Relaxed crystal structures

MgAl2GeP4 (I-4), relaxed in r2SCAN:
{"group": "I-4", "cell": {"a": 5.529, "c": 11.124}, "sites": [["Al", "2a", 0, 0, 0], ["Ge", "2b", 0, 0, 0.5], ["Al", "2c", 0, 0.5, 0.25], ["Mg", "2d", 0, 0.5, 0.75], ["P", "8g", 0.2433, 0.2637, 0.1209]]}

MgGa2GeP4 (Pmn21), relaxed in r2SCAN:
{"group": "Pmn2_1", "cell": {"a": 7.86, "b": 6.718, "c": 6.414}, "sites": [["Ga", "4b", 0.2521, 0.3336, 0], ["Mg", "2a", 0, 0.8397, -0.002], ["Ge", "2a", 0, 0.178, 0.499], ["P", "4b", 0.2387, 0.3381, 0.3702], ["P", "2a", 0, 0.1911, 0.8636], ["P", "2a", 0, 0.845, 0.3918]]}

MgAl2SnP4 (Pc), relaxed in r2SCAN:
{"group": "Pn", "cell": {"a": 7.986, "b": 6.916, "c": 6.55, "beta": 89.94}, "sites": [["Al", "2a", 0.125, 0.8255, 0], ["Al", "2a", 0.3737, 0.3345, 0.0002], ["Mg", "2a", 0.1248, 0.1625, 0.4995], ["Sn", "2a", 0.3766, 0.6625, 0.5014], ["P", "2a", 0.1354, 0.1534, 0.8878], ["P", "2a", 0.3653, 0.6591, 0.8869], ["P", "2a", 0.1151, 0.8196, 0.3632], ["P", "2a", 0.3849, 0.3245, 0.3633]]}

Mg3Ga10Ge3P16 (P-43n), relaxed in r2SCAN:
{"group": "P-43n", "cell": {"a": 11.02}, "sites": [["Mg", "6d", 0.25, 0, 0.5], ["Ge", "6c", 0.25, 0.5, 0], ["Ga", "12f", 0.2472, 0, 0], ["Ga", "8e", 0.2499, 0.2499, 0.2499], ["P", "8e", 0.1249, 0.1249, 0.1249], ["P", "24i", 0.3688, 0.3827, 0.1298]]}

Mg3Ga10Sn3P16 (P-43n), relaxed in r2SCAN:
{"group": "P-43n", "cell": {"a": 11.197}, "sites": [["Mg", "6d", 0.25, 0, 0.5], ["Sn", "6c", 0.25, 0.5, 0], ["Ga", "12f", 0.2424, 0, 0], ["Ga", "8e", 0.2511, 0.2511, 0.2511], ["P", "8e", 0.1254, 0.1254, 0.1254], ["P", "24i", 0.377, 0.3769, 0.1369]]}

Mg3Ga6Al4Sn3P16 (P-43n), relaxed in r2SCAN:
{"group": "P-43n", "cell": {"a": 11.205}, "sites": [["Mg", "6d", 0.25, 0, 0.5], ["Sn", "6c", 0.25, 0.5, 0], ["Ga", "12f", 0.2423, 0, 0], ["Al", "8e", 0.2511, 0.2511, 0.2511], ["P", "8e", 0.1255, 0.1255, 0.1255], ["P", "24i", 0.3767, 0.3771, 0.1372]]}

Zn3Ga10Ge3P16 (P-43n), relaxed in r2SCAN:
{"group": "P-43n", "cell": {"a": 10.879}, "sites": [["Zn", "6d", 0.25, 0, 0.5], ["Ge", "6c", 0.25, 0.5, 0], ["Ga", "12f", 0.2507, 0, 0], ["Ga", "8e", 0.2497, 0.2497, 0.2497], ["P", "8e", 0.1249, 0.1249, 0.1249], ["P", "24i", 0.3737, 0.3759, 0.1239]]}

Mg3Ga8Al2Sn3P16 (P23), relaxed in r2SCAN:
{"group": "P23", "cell": {"a": 11.202}, "sites": [["Mg", "6g", 0.2512, 0, 0.5], ["Sn", "6h", 0.2495, 0.5, 0], ["Ga", "6f", 0.2422, 0, 0], ["Ga", "6i", 0.7425, 0.5, 0.5], ["Al", "4e", 0.251, 0.251, 0.251], ["Ga", "4e", 0.7512, 0.7512, 0.7512], ["P", "4e", 0.1254, 0.1254, 0.1254], ["P", "4e", 0.6255, 0.6255, 0.6255], ["P", "12j", 0.3764, 0.3774, 0.1373], ["P", "12j", 0.8767, 0.8774, 0.6369]]}

Mg3Ga8Al2Sn3P16 (P-42c), relaxed in r2SCAN:
{"group": "P-42c", "cell": {"a": 11.208, "c": 11.192}, "sites": [["Mg", "2e", 0, 0, 0], ["Mg", "4h", 0.5, 0.7505, 0.25], ["Sn", "2f", 0.5, 0.5, 0], ["Sn", "4g", 0.2491, 0, 0.25], ["Ga", "4i", 0.2428, 0.5, 0.25], ["Ga", "4j", 0, 0.7422, 0.25], ["Al", "4m", 0, 0.5, 0.493], ["Ga", "8n", 0.2511, 0.7508, 0.501], ["P", "8n", 0.1257, 0.6252, 0.3756], ["P", "8n", 0.3764, 0.8772, 0.3869], ["P", "8n", 0.1371, 0.8773, 0.6267], ["P", "8n", 0.3768, 0.6366, 0.6271]]}

Mg3Ga8Al2Sn3P16 (Pmn21), relaxed in r2SCAN:
{"group": "Pmn2_1", "cell": {"a": 7.889, "b": 27.465, "c": 6.493}, "sites": [["Mg", "2a", 0, 0.9584, -0.0003], ["Mg", "2a", 0, 0.2116, 0], ["Mg", "2a", 0, 0.7058, 0.0016], ["Sn", "2a", 0, 0.0443, 0.5005], ["Sn", "2a", 0, 0.298, 0.5023], ["Sn", "2a", 0, 0.7896, 0.501], ["Al", "4b", 0.2519, 0.0857, 0], ["Ga", "4b", 0.2483, 0.168, 0.5013], ["Ga", "4b", 0.2484, 0.34, 0.0012], ["Ga", "4b", 0.2481, 0.4209, 0.4995], ["Ga", "2a", 0, 0.5405, 0.4989], ["Ga", "2a", 0, 0.4595, -0.0013], ["P", "2a", 0, 0.0468, 0.8875], ["P", "2a", 0, 0.9564, 0.3883], ["P", "2a", 0, 0.2995, 0.8896], ["P", "2a", 0, 0.2099, 0.3877], ["P", "2a", 0, 0.7932, 0.8881], ["P", "2a", 0, 0.7012, 0.3885], ["P", "2a", 0, 0.5406, 0.8709], ["P", "2a", 0, 0.4602, 0.3709], ["P", "4b", 0.2519, 0.0885, 0.3645], ["P", "4b", 0.2492, 0.1655, 0.865], ["P", "4b", 0.2543, 0.3412, 0.366], ["P", "4b", 0.2509, 0.4204, 0.8705]]}
